Relaxed structures from a DFT study of interstitial H near the interface of amorphous Al2O3 on amorphous InGa3Zn2O8

They can include metastable forms and reference structures, such as a clean host or a free molecule. Learned potentials proposed many of the starting structures, and made any amorphous part.

A periodic cell (Al52Ga30HIn10O158Zn20, charge +1), relaxed in r2SCAN:
271
Lattice="11 0 0 0 11 0 0 0 25.3497" pbc="T T T"
Ga 8.345 3.91 0.214
O 7.853 9.38 0.229
O 0.268 9.906 0.289
In 2.493 3.908 0.438
Zn 7.561 0.329 0.711
Zn 3.57 0.697 0.681
O 5.591 7.206 0.731
Ga 5.527 5.237 0.941
Ga 9.574 9.094 0.934
Ga 3.427 7.348 0.991
O 8.937 5.469 1.149
O 5.769 3.197 1.192
O 3.671 5.475 1.158
In 10.973 6.193 1.247
O 1.505 7.73 1.196
O 8.966 2.832 1.595
O 2.968 2.302 1.688
Zn 10.915 2.865 1.709
O 3.281 10.133 1.747
O 0.358 0.985 1.764
Zn 1.437 9.707 1.906
O 8.993 10.559 2.139
O 6.284 0.362 2.19
O 0.768 4.471 2.337
O 9.879 7.81 2.346
Ga 6.058 2.111 2.602
Zn 8.306 6.448 2.741
O 6.027 5.517 2.77
O 3.933 7.841 2.763
O 7.258 8.031 3.074
Ga 10.307 0.366 3.171
Zn 8.676 3.756 3.22
Ga 5.629 7.3 3.275
Ga 2.832 2.014 3.47
Ga 3.862 9.893 3.457
In 7.309 10.036 3.485
O 0.407 9.839 3.638
O 4.665 2.564 3.849
O 7.31 2.498 3.912
Zn 4.792 4.596 3.875
O 0.971 6.734 3.884
Ga 10.729 8.08 3.98
Ga 1.28 4.835 4.078
O 2.874 0.357 4.174
O 10.073 1.871 4.27
O 8.769 5.297 4.276
Zn 2.824 7.141 4.289
O 5.434 9.795 4.406
O 1.77 2.967 4.592
O 3.135 5.222 4.656
O 8.721 10.699 4.921
O 2.977 8.905 5.04
O 5.202 7.233 5.127
Ga 8.382 1.566 5.16
Zn 1.629 10.322 5.182
Ga 5.555 2.496 5.519
O 5.974 4.299 5.596
O 10.128 8.044 5.693
Zn 10.786 2.935 5.838
O 0.592 4.749 5.853
O 6.71 1.163 6.016
Ga 4.638 8.842 5.95
In 7.9 5.038 6.184
O 8.812 2.926 6.448
Zn 4.903 5.87 6.385
In 2.519 3.877 6.501
O 4.127 2.44 6.714
Zn 10.868 6.387 6.652
In 9.27 9.636 6.723
O 0.74 10.261 6.848
O 4.606 10.437 6.991
O 7.239 9.235 7.285
Ga 6.384 10.841 7.254
O 1.04 2.497 7.436
O 9.271 5.79 7.474
O 6.416 6.044 7.634
O 3.741 5.085 7.712
O 1.376 7.094 7.682
Zn 1.593 0.655 7.842
O 4.313 8.059 7.775
O 9.11 0.382 7.968
Ga 0.965 8.796 8.038
Ga 4.548 1.922 8.415
In 8.168 2.264 8.424
O 6.245 1.173 8.604
Zn 3.038 6.692 8.701
O 10.183 9.009 8.678
Ga 3.974 9.776 8.68
In 6.301 7.849 8.77
O 3.275 0.72 8.898
Ga 5.546 4.828 8.907
O 7.234 4.027 9.097
Ga 0.459 2.766 9.206
Zn 8.917 5.209 9.238
O 2.2 9.46 9.205
O 9.752 3.294 9.518
O 4.588 3.283 9.647
O 0.453 0.906 9.716
O 5.539 9.678 9.734
Ga 9.814 10.922 9.674
O 1.692 3.987 9.835
O 4.922 6.281 9.904
O 7.896 7.394 10.038
Ga 9.62 8.019 10.195
Zn 6.505 0.279 10.415
O 8.366 1.012 10.42
O 10.228 6.307 10.384
Zn 2.255 0.122 10.525
Ga 3.162 3.311 10.8
O 2.389 6.885 10.778
O 10.038 9.636 11.118
In 0.854 5.386 11.211
O 2.483 1.79 11.556
In 9.127 2.628 11.592
Zn 7.667 6.225 11.616
O 3.174 9.851 11.646
Ga 4.262 6.353 11.663
O 5.529 1.017 11.933
O 3.498 4.636 12.044
Ga 2.307 8.313 12.016
O 10.999 3.474 12.078
O 8.185 4.462 12.116
O 5.949 6.84 12.319
Zn 4.689 10.37 12.549
O 10.204 1.02 12.724
Ga 1.009 1.666 12.673
O 8.278 7.796 12.898
Ga 10.682 10.049 12.854
O 0.71 8.353 12.999
O 3.543 7.446 13.092
Ga 6.152 1.952 13.336
O 0.633 5.639 13.281
O 1.313 10.897 13.44
H 8.989 7.82 13.547
Ga 6.545 8.08 13.533
O 8.005 2.142 13.6
O 5.957 3.735 13.654
O 6.186 9.922 13.721
Al 7.812 4.123 13.815
Zn 4.055 4.154 13.783
Al 0.122 4.066 13.87
O 1.325 2.765 14.043
Al 0.657 7.073 14.248
O 9.617 10.077 14.386
Ga 9.323 1 14.591
O 9.492 4.038 14.584
O 7.444 5.622 14.786
Al 3.665 7.476 14.911
O 5.435 1.374 15.02
O 3.286 9.335 15.047
O 4.137 5.679 15.081
O 5.705 7.577 15.125
Al 1.873 10.455 15.056
O 10.189 7.29 15.178
O 2.001 6.793 15.301
Al 6.336 10.845 15.268
O 3.249 3.413 15.514
Al 5.826 5.75 15.649
O 10.48 1.898 15.846
Al 1.455 2.481 15.801
O 0.769 4.277 15.841
Al 8.683 6.488 15.791
Al 9.879 9.014 15.839
O 7.934 0.357 15.852
Al 2.47 5.111 15.867
O 2.255 0.908 15.959
O 0.601 9.61 16.019
O 8.213 8.248 16.069
Al 4.751 2.679 16.151
Al 9.813 3.566 16.374
O 5.808 4.093 16.491
O 5.67 9.8 16.484
Al 6.547 8.225 16.747
Al 3.992 9.39 16.704
O 8.111 2.84 16.937
O 8.987 5.163 16.937
O 3.984 7.663 16.953
O 6.706 6.373 17.167
Al 7.329 4.37 17.386
Al 7.967 1.174 17.454
O 4.33 1.892 17.628
O 2.584 5.285 17.607
O 2.856 10.19 17.65
O 1.573 2.549 17.73
Al 1.098 9.61 17.765
Al 2.691 1.003 17.906
Al 2.861 6.967 18.139
O 10.362 3.466 18.189
O 1.413 7.948 18.224
O 10.223 9.115 18.155
O 6.551 0.593 18.32
O 9.383 0.804 18.449
Al 1.224 4.323 18.368
Al 10.944 1.797 18.536
O 6.863 8.539 18.461
O 0.913 0.218 18.569
O 0.154 5.726 18.596
Al 7.281 6.837 18.938
Al 9.501 5.055 18.971
Al 10.781 7.44 18.973
O 7.554 4.761 19.091
O 9.024 6.861 19.074
Al 5.157 1.543 19.206
Al 6.404 10.055 19.411
Al 9.495 10.257 19.359
O 4.742 9.35 19.632
O 3.416 0.934 19.661
O 3.5 6.79 19.752
O 5.995 2.898 20.118
O 1.939 4.232 20.067
O 5.992 6.429 20.079
O 0.518 1.911 20.237
O 8 10.089 20.227
Al 1.033 0.16 20.476
Al 6.178 4.689 20.532
O 5.738 0.454 20.616
Al 4.94 7.829 20.62
O 2.134 9.74 20.588
O 9.832 4.699 20.687
O 0.218 7.497 20.691
Al 3.813 10.466 20.676
Al 2.988 5.494 20.816
O 10.477 10.357 20.786
Al 1.36 3.024 21.256
O 4.416 4.603 21.388
Al 6.613 1.801 21.48
Al 1.767 8.154 21.539
Al 0.09 5.825 21.555
O 6.3 8.591 21.567
O 1.851 6.253 21.921
O 3.638 8.196 21.874
Al 7.659 9.569 21.895
O 8.295 2.346 21.96
O 7.23 4.883 22.026
Al 8.908 4.2 22.145
O 1.064 0.423 22.271
O 2.744 2.449 22.257
O 0.479 3.989 22.4
O 3.963 10.923 22.484
Al 10.677 10.194 22.601
Al 4.18 3.401 22.672
O 9.15 9.063 22.723
O 7.151 0.112 22.834
O 5.67 2.46 22.84
O 9.831 6.034 22.788
Al 2.538 0.826 23.05
O 0.87 8.842 23.042
Al 6.626 5.783 23.44
O 5.047 6.395 23.432
Al 8.501 1.373 23.459
Al 4.264 7.92 23.474
Al 5.426 10.814 23.527
Al 9.3 7.482 23.561
O 9.999 0.484 23.884
O 9.297 3.747 23.93
O 7.624 7.128 24.041
Al 0.063 3.973 24.077
O 5.444 9.148 24.13
O 4.079 3.499 24.431
O 2.941 8.037 24.635
O 2.131 0.559 24.705
Al 5.733 2.598 24.766
O 6.68 4.595 24.819
Al 1.112 8.406 24.787
O 5.14 0.872 24.903
O 7.554 1.919 24.864
O 0.949 5.175 25.001
O 10.321 7.713 25.002
O 0.538 2.606 25.094
Al 6.633 8.214 25.072
Al 0.426 0.762 25.244

A periodic cell (Al52Ga30HIn10O158Zn20, charge +1), relaxed in r2SCAN:
271
Lattice="11 0 0 0 11 0 0 0 25.3497" pbc="T T T"
Ga 8.34 3.891 0.229
O 7.863 9.368 0.227
O 0.266 9.897 0.284
In 2.491 3.903 0.437
Zn 7.573 0.316 0.699
Zn 3.578 0.682 0.67
O 5.609 7.202 0.756
Ga 5.528 5.224 0.935
Ga 9.579 9.074 0.935
Ga 3.412 7.342 0.988
O 3.675 5.473 1.148
O 5.785 3.175 1.2
O 8.943 5.447 1.151
In 10.972 6.177 1.233
O 1.498 7.72 1.184
O 8.955 2.803 1.612
O 2.985 2.292 1.67
Zn 10.904 2.855 1.702
O 3.29 10.106 1.715
O 0.362 0.977 1.765
Zn 1.443 9.704 1.891
O 8.998 10.541 2.139
O 6.285 0.324 2.164
O 0.786 4.451 2.309
O 9.881 7.779 2.338
Ga 6.054 2.065 2.597
O 6.035 5.487 2.761
Zn 8.317 6.396 2.763
O 3.929 7.833 2.754
O 7.277 7.995 3.084
Ga 10.308 0.355 3.165
Ga 5.635 7.276 3.226
Zn 8.669 3.671 3.266
Ga 2.839 1.992 3.446
Ga 3.871 9.859 3.427
In 7.316 10.006 3.467
O 0.404 9.818 3.61
O 4.671 2.518 3.849
O 7.29 2.403 3.945
Zn 4.814 4.543 3.864
O 1.008 6.715 3.857
Ga 1.296 4.816 4.048
Ga 10.755 8.049 3.958
O 2.882 0.33 4.127
O 10.049 1.847 4.277
O 8.762 5.229 4.293
Zn 2.857 7.12 4.317
O 5.441 9.805 4.385
O 1.766 2.932 4.564
O 3.15 5.181 4.631
O 8.713 10.659 4.927
O 2.99 8.899 5.04
O 5.186 7.228 5.08
Zn 1.637 10.315 5.13
Ga 8.374 1.51 5.208
Ga 5.566 2.427 5.523
O 5.988 4.236 5.583
O 10.142 7.991 5.662
Zn 10.763 2.93 5.834
O 0.59 4.716 5.812
Ga 4.678 8.86 5.928
O 6.737 1.15 6.143
In 7.903 4.979 6.211
Zn 4.94 5.839 6.309
O 8.825 2.869 6.489
In 2.522 3.834 6.453
Zn 10.84 6.325 6.63
O 4.109 2.386 6.69
In 9.22 9.567 6.694
O 0.681 10.276 6.755
O 4.619 10.441 6.993
O 7.194 9.159 7.227
O 1.018 2.504 7.445
Ga 6.396 10.798 7.384
O 9.277 5.721 7.505
O 3.778 5.028 7.635
O 6.411 6.009 7.598
O 1.431 7.026 7.556
Zn 1.562 0.652 7.735
O 4.342 8.046 7.719
Ga 0.963 8.736 7.842
O 8.941 0.269 8.061
Ga 4.488 1.877 8.406
In 8.088 2.222 8.458
Zn 3.092 6.675 8.519
O 10.2 8.838 8.475
O 6.175 1.147 8.706
In 6.297 7.804 8.742
Ga 3.952 9.753 8.659
Ga 5.497 4.788 8.849
O 3.187 0.693 8.863
O 2.163 9.387 9.032
O 7.178 3.996 9.066
Ga 0.423 2.772 9.213
Zn 8.853 5.155 9.281
O 9.697 3.232 9.545
O 4.525 3.265 9.613
O 5.563 9.663 9.645
O 0.34 0.89 9.691
O 4.831 6.259 9.816
Ga 9.669 10.972 9.765
O 1.662 3.981 9.867
Ga 9.623 7.903 9.94
O 7.899 7.27 9.981
O 10.28 6.254 10.311
Zn 1.989 10.994 10.346
O 8.261 1.008 10.546
Zn 6.327 0.256 10.563
Ga 3.141 3.299 10.806
O 2.426 6.915 11.033
O 9.947 9.514 10.955
In 0.855 5.396 11.265
O 3.135 9.871 11.404
O 2.463 1.736 11.514
Ga 4.241 6.354 11.584
In 9.149 2.624 11.655
Zn 7.764 6.395 11.775
O 5.34 1.143 12.008
O 3.546 4.627 12.049
O -0.001 3.495 12.1
O 8.216 4.542 12.12
Ga 2.351 8.438 12.138
O 5.941 6.961 12.232
Zn 3.694 0.318 12.563
O 10.282 0.935 12.778
Ga 1.036 1.548 12.755
O 8.794 7.889 12.835
Ga 10.063 9.346 12.807
O 0.738 8.409 13.109
O 3.755 7.733 13.221
O 0.62 5.657 13.333
Ga 6.18 1.955 13.386
Ga 5.647 8.337 13.4
O 1.966 0.064 13.512
O 8.034 2.128 13.56
O 6.006 3.758 13.687
H 8.365 8.005 13.693
O 6.237 10.005 13.711
Zn 4.106 4.173 13.799
Al 7.839 4.168 13.807
Al 0.132 4.055 13.881
O 1.334 2.753 14.053
Al 0.642 7.073 14.325
O 9.671 10.029 14.463
Ga 9.402 0.947 14.568
O 9.499 4.018 14.597
O 7.491 5.687 14.757
O 5.459 1.401 15.067
O 4.152 5.7 15.09
Al 3.664 7.507 15.11
O 5.669 7.612 15.153
O 3.344 9.336 15.234
Al 1.997 10.493 15.162
O 2.026 6.789 15.32
Al 6.354 10.842 15.257
O 10.286 7.284 15.386
O 3.274 3.424 15.516
Al 5.867 5.786 15.616
O 7.961 0.375 15.833
Al 1.459 2.491 15.826
O 0.79 4.277 15.85
Al 8.714 6.513 15.823
O 10.509 1.891 15.865
Al 2.489 5.098 15.881
Al 9.946 9.014 15.992
O 2.296 0.954 16.081
O 8.25 8.266 16.069
O 0.668 9.677 16.055
Al 4.775 2.705 16.177
Al 9.804 3.551 16.382
O 5.828 4.13 16.479
O 5.715 9.821 16.523
Al 6.604 8.253 16.721
O 8.109 2.844 16.944
O 8.99 5.156 16.944
Al 4.064 9.4 16.876
O 3.989 7.656 17.05
O 6.739 6.399 17.145
Al 7.973 1.176 17.437
Al 7.336 4.38 17.385
O 2.589 5.283 17.623
O 4.351 1.955 17.674
O 2.893 10.23 17.749
O 1.574 2.58 17.778
Al 1.151 9.645 17.795
Al 2.714 1.057 17.95
O 10.208 9.13 18.093
O 10.352 3.472 18.198
Al 2.839 6.952 18.186
O 1.411 7.97 18.242
O 6.564 0.609 18.329
O 9.385 0.813 18.447
Al 1.226 4.329 18.388
O 6.878 8.548 18.457
O 0.906 0.232 18.599
Al 10.942 1.81 18.553
O 0.162 5.734 18.595
Al 7.282 6.845 18.927
Al 9.503 5.061 18.962
Al 10.782 7.441 18.966
O 7.549 4.782 19.09
O 9.03 6.873 19.062
Al 5.182 1.565 19.226
Al 9.503 10.266 19.344
Al 6.422 10.065 19.407
O 4.749 9.361 19.616
O 3.432 0.973 19.698
O 3.485 6.795 19.791
O 6.016 2.91 20.14
O 1.932 4.248 20.094
O 5.99 6.441 20.075
O 8.015 10.092 20.224
O 0.505 1.918 20.259
Al 1.031 0.167 20.487
Al 6.187 4.702 20.537
O 5.754 0.458 20.624
Al 4.943 7.84 20.621
O 2.145 9.752 20.593
O 9.832 4.713 20.68
O 0.227 7.5 20.683
Al 3.824 10.482 20.677
O 10.485 10.339 20.777
Al 2.987 5.496 20.854
Al 1.356 3.028 21.27
O 4.421 4.606 21.405
Al 6.629 1.806 21.491
Al 1.774 8.159 21.54
Al 0.09 5.831 21.554
O 6.299 8.61 21.563
O 1.844 6.263 21.948
O 3.646 8.207 21.88
Al 7.666 9.576 21.89
O 8.309 2.352 21.965
O 7.236 4.89 22.03
Al 8.921 4.214 22.15
O 1.06 0.421 22.278
O 2.738 2.455 22.274
O 0.459 3.989 22.403
O 3.969 10.928 22.486
Al 10.676 10.187 22.6
Al 4.186 3.394 22.68
O 9.151 9.059 22.721
O 7.162 0.116 22.835
O 5.678 2.458 22.848
O 9.822 6.032 22.781
O 0.872 8.841 23.039
Al 2.539 0.823 23.051
Al 6.627 5.776 23.447
O 5.052 6.399 23.449
Al 8.513 1.379 23.462
Al 4.268 7.924 23.479
Al 5.435 10.811 23.524
Al 9.296 7.479 23.559
O 10.001 0.478 23.884
O 9.293 3.748 23.942
O 7.625 7.122 24.044
Al 0.059 3.965 24.082
O 5.451 9.146 24.135
O 4.087 3.495 24.439
O 2.942 8.036 24.633
O 2.13 0.552 24.704
Al 5.738 2.591 24.771
O 6.678 4.585 24.824
Al 1.111 8.398 24.781
O 5.149 0.866 24.9
O 7.562 1.916 24.867
O 0.955 5.168 24.989
O 10.322 7.703 24.993
O 0.532 2.597 25.095
Al 6.636 8.207 25.077
Al 0.426 0.752 25.241

A periodic cell (Al52Ga30HIn10O158Zn20, net moment 1 μB), relaxed in r2SCAN:
271
Lattice="11 0 0 0 11 0 0 0 25.3497" pbc="T T T"
Ga 8.347 3.919 0.211
O 7.857 9.383 0.215
O 0.273 9.907 0.28
In 2.489 3.909 0.446
Zn 7.577 0.336 0.716
Zn 3.575 0.695 0.69
O 5.581 7.203 0.703
Ga 5.525 5.237 0.941
Ga 9.576 9.095 0.927
Ga 3.436 7.354 0.986
O 8.945 5.477 1.133
O 5.769 3.202 1.188
O 3.67 5.478 1.151
O 1.512 7.735 1.188
In 10.985 6.194 1.256
O 8.97 2.836 1.582
O 2.975 2.299 1.687
Zn 10.916 2.855 1.721
O 3.289 10.114 1.73
O 0.359 0.975 1.768
Zn 1.437 9.717 1.904
O 8.996 10.563 2.12
O 6.286 0.367 2.183
O 0.787 4.46 2.323
O 9.881 7.813 2.337
Ga 6.061 2.116 2.601
Zn 8.307 6.448 2.731
O 6.031 5.524 2.764
O 3.942 7.835 2.761
O 7.258 8.039 3.039
Ga 10.298 0.359 3.184
Zn 8.702 3.749 3.225
Ga 5.637 7.303 3.291
Ga 3.868 9.878 3.445
Ga 2.844 2.015 3.472
In 7.313 10.041 3.481
O 0.412 9.836 3.632
O 4.672 2.566 3.848
O 0.973 6.726 3.847
O 7.319 2.509 3.898
Zn 4.806 4.601 3.887
Ga 10.734 8.074 3.973
Ga 1.289 4.827 4.071
O 2.885 0.348 4.153
O 10.071 1.904 4.24
O 8.779 5.305 4.263
Zn 2.82 7.137 4.284
O 5.441 9.777 4.393
O 1.777 2.964 4.588
O 3.138 5.225 4.647
O 8.761 10.714 4.883
O 2.986 8.897 5.032
Ga 8.386 1.578 5.149
O 5.224 7.225 5.135
Zn 1.642 10.322 5.173
Ga 5.557 2.496 5.525
O 5.981 4.299 5.593
O 10.134 8.035 5.683
Zn 10.791 2.933 5.837
O 0.592 4.752 5.841
O 6.713 1.145 5.981
Ga 4.646 8.836 5.951
In 7.915 5.047 6.177
O 8.811 2.935 6.439
Zn 4.921 5.868 6.401
In 2.522 3.883 6.508
O 4.126 2.435 6.712
Zn 10.877 6.387 6.654
In 9.287 9.643 6.708
O 0.753 10.256 6.837
O 4.614 10.434 6.983
Ga 6.396 10.839 7.242
O 7.25 9.23 7.264
O 1.042 2.493 7.423
O 9.277 5.804 7.482
O 6.439 6.038 7.645
O 3.755 5.081 7.719
O 1.391 7.087 7.679
Zn 1.612 0.656 7.821
O 4.328 8.054 7.768
O 9.116 0.381 7.959
Ga 0.988 8.794 8.028
Ga 4.555 1.923 8.416
In 8.175 2.262 8.418
O 6.253 1.169 8.59
Zn 3.055 6.692 8.702
O 10.206 9.015 8.672
Ga 3.985 9.774 8.676
In 6.322 7.853 8.769
O 3.282 0.716 8.896
Ga 5.567 4.825 8.922
O 7.252 4.024 9.13
Ga 0.471 2.749 9.199
Zn 8.941 5.175 9.232
O 2.218 9.443 9.207
O 9.767 3.284 9.514
O 0.461 0.891 9.717
O 4.605 3.277 9.657
O 5.541 9.673 9.74
Ga 9.816 10.913 9.67
O 1.704 3.971 9.831
O 4.933 6.283 9.907
O 7.893 7.469 10.097
Ga 9.648 8.008 10.16
Zn 6.522 0.268 10.404
O 8.374 1.004 10.421
O 10.222 6.289 10.38
Zn 2.248 0.118 10.515
Ga 3.173 3.299 10.801
O 2.406 6.876 10.787
O 10.028 9.616 11.136
In 0.865 5.377 11.197
O 2.496 1.781 11.567
In 9.12 2.638 11.58
Zn 7.691 6.244 11.613
Ga 4.263 6.33 11.663
O 3.163 9.862 11.656
O 5.547 1.009 11.93
Ga 2.33 8.307 12.017
O 10.997 3.47 12.077
O 8.183 4.472 12.128
O 3.488 4.625 12.052
O 5.95 6.755 12.35
Zn 4.696 10.373 12.527
O 10.215 1.024 12.726
Ga 1.017 1.684 12.671
Ga 10.746 10.069 12.829
O 0.742 8.363 13.011
O 3.576 7.458 13.101
O 8.242 7.693 13.143
H 8.744 8.517 13.15
Ga 6.152 1.935 13.342
O 0.642 5.634 13.27
Ga 6.465 8.04 13.544
O 1.326 10.919 13.473
O 8.007 2.142 13.611
O 5.944 3.712 13.659
O 6.17 9.898 13.728
Zn 4.049 4.142 13.789
Al 7.791 4.117 13.817
Al 0.113 4.071 13.859
O 1.321 2.777 14.05
Al 0.663 7.065 14.234
O 9.582 10.038 14.299
Ga 9.322 0.993 14.57
O 9.485 4.074 14.582
O 7.401 5.584 14.816
Al 3.657 7.469 14.928
O 5.437 1.358 15.033
O 4.124 5.663 15.091
O 3.263 9.325 15.076
Al 1.859 10.451 15.09
O 10.25 7.268 15.227
O 5.678 7.562 15.157
O 2.001 6.781 15.295
Al 6.33 10.824 15.275
O 3.239 3.401 15.527
Al 5.8 5.738 15.686
Al 8.716 6.471 15.691
Al 9.858 8.979 15.739
O 7.943 0.332 15.846
O 10.464 1.904 15.831
Al 1.443 2.483 15.807
O 0.757 4.275 15.857
Al 2.461 5.103 15.873
O 2.239 0.91 15.981
O 0.537 9.642 16.037
O 8.223 8.216 16.076
Al 4.742 2.665 16.16
Al 9.806 3.58 16.37
O 5.789 4.077 16.517
O 5.664 9.782 16.496
Al 3.981 9.377 16.729
Al 6.559 8.208 16.756
O 8.106 2.841 16.924
O 8.973 5.183 16.922
O 3.964 7.651 16.968
O 6.654 6.364 17.206
Al 7.97 1.173 17.443
Al 7.328 4.381 17.377
O 4.314 1.874 17.635
O 2.573 5.279 17.613
O 1.558 2.551 17.742
O 2.826 10.179 17.655
Al 1.054 9.604 17.79
Al 2.67 0.994 17.915
Al 2.844 6.96 18.147
O 10.345 3.47 18.189
O 1.4 7.938 18.224
O 6.552 0.593 18.315
O 10.243 9.116 18.266
Al 1.211 4.326 18.372
O 9.377 0.813 18.458
Al 10.935 1.806 18.549
O 6.872 8.54 18.469
O 0.905 0.229 18.584
O 0.145 5.726 18.616
Al 7.276 6.833 18.942
Al 9.492 5.056 18.98
Al 10.766 7.444 18.996
O 7.554 4.747 19.092
O 9.014 6.85 19.109
Al 5.15 1.536 19.207
Al 6.403 10.054 19.412
Al 9.491 10.275 19.392
O 4.737 9.347 19.625
O 3.404 0.926 19.671
O 3.497 6.789 19.757
O 5.988 2.891 20.119
O 1.936 4.234 20.072
O 5.991 6.425 20.088
O 7.99 10.103 20.242
O 0.51 1.922 20.25
Al 1.027 0.17 20.49
Al 6.178 4.682 20.527
O 5.732 0.45 20.613
Al 4.938 7.826 20.618
O 2.117 9.739 20.591
O 9.835 4.686 20.695
O 0.216 7.49 20.712
Al 3.801 10.454 20.68
Al 2.988 5.493 20.821
O 10.462 10.394 20.822
Al 1.364 3.027 21.263
O 4.415 4.598 21.383
Al 6.609 1.794 21.479
Al 1.761 8.153 21.546
Al 0.095 5.816 21.566
O 6.296 8.595 21.563
O 1.858 6.254 21.931
O 3.637 8.212 21.869
Al 7.656 9.57 21.903
O 8.29 2.342 21.955
O 7.228 4.878 22.024
Al 8.902 4.194 22.145
O 1.072 0.431 22.284
O 2.749 2.452 22.259
O 0.492 3.996 22.409
O 3.963 10.923 22.484
Al 10.676 10.203 22.619
Al 4.182 3.404 22.673
O 9.148 9.063 22.73
O 7.147 0.116 22.834
O 5.669 2.459 22.839
O 9.828 6.027 22.794
O 0.871 8.848 23.046
Al 2.547 0.832 23.058
Al 6.623 5.785 23.433
O 5.046 6.397 23.399
Al 8.501 1.381 23.461
Al 4.266 7.923 23.467
Al 5.425 10.817 23.528
Al 9.301 7.481 23.563
O 9.996 0.49 23.889
O 9.297 3.733 23.924
O 7.622 7.129 24.033
Al 0.063 3.973 24.082
O 5.446 9.15 24.123
O 4.079 3.505 24.431
O 2.944 8.036 24.625
O 2.136 0.565 24.711
Al 5.731 2.599 24.766
O 6.681 4.6 24.813
Al 1.116 8.406 24.788
O 5.133 0.876 24.898
O 7.548 1.92 24.861
O 0.947 5.178 24.999
O 10.325 7.714 24.998
O 0.54 2.606 25.097
Al 6.635 8.218 25.068
Al 0.43 0.764 25.251
